Relaxed crystal structures

YZr2Ga (Cmcm), relaxed in r2SCAN:
{"group": "Cmcm", "cell": {"a": 4.311, "b": 20.79, "c": 4.228}, "sites": [["Y", "4c", 0, 0.1938, 0.25], ["Zr", "4c", 0, 0.5562, 0.25], ["Zr", "4c", 0, 0.941, 0.25], ["Ga", "4c", 0, 0.3416, 0.25]]}

YZr2Ga (P4/mmm), relaxed in r2SCAN:
{"group": "P4/mmm", "cell": {"a": 4.448, "c": 4.472}, "sites": [["Ga", "1a", 0, 0, 0], ["Y", "1c", 0.5, 0.5, 0], ["Zr", "2e", 0, 0.5, 0.5]]}

Y4ZrSi3 (P-31m), relaxed in PBEsol:
{"group": "P-31m", "cell": {"a": 8.264, "c": 6.13}, "sites": [["Y", "2c", "1/3", "2/3", 0], ["Y", "6k", 0.2449, 0, 0.2553], ["Zr", "2d", "1/3", "2/3", 0.5], ["Si", "6k", 0.4001, 0, 0.7216]]}

Y2Zr3Ge4 (P21/c), relaxed in r2SCAN:
{"group": "P2_1/c", "cell": {"a": 7.438, "b": 7.438, "c": 7.228, "beta": 109.41}, "sites": [["Y", "4e", 0.3108, 0.1734, 0.4342], ["Zr", "2a", 0, 0, 0], ["Zr", "4e", 0.2473, 0.6756, 0.2514], ["Ge", "4e", 0.0114, 0.1319, 0.6355], ["Ge", "4e", 0.4165, 0.5346, 0.6448]]}

YZrIn6 (P4/mmm), relaxed in r2SCAN:
{"group": "P4/mmm", "cell": {"a": 4.552, "c": 9.045}, "sites": [["Y", "1a", 0, 0, 0], ["Zr", "1b", 0, 0, 0.5], ["In", "1c", 0.5, 0.5, 0], ["In", "1d", 0.5, 0.5, 0.5], ["In", "4i", 0, 0.5, 0.2563]]}

Y2Zr3Ge4 (Pnma), relaxed in r2SCAN:
{"group": "Pnma", "cell": {"a": 7.3, "b": 13.998, "c": 7.416}, "sites": [["Y", "8d", 0.5056, 0.0971, 0.1773], ["Zr", "4c", 0.1762, 0.25, -0.0034], ["Zr", "8d", 0.3471, 0.1243, 0.6698], ["Ge", "8d", 0.6858, 0.042, 0.5384], ["Ge", "4c", 0.8105, 0.25, 0.1371], ["Ge", "4c", 0.549, 0.25, 0.8758]]}
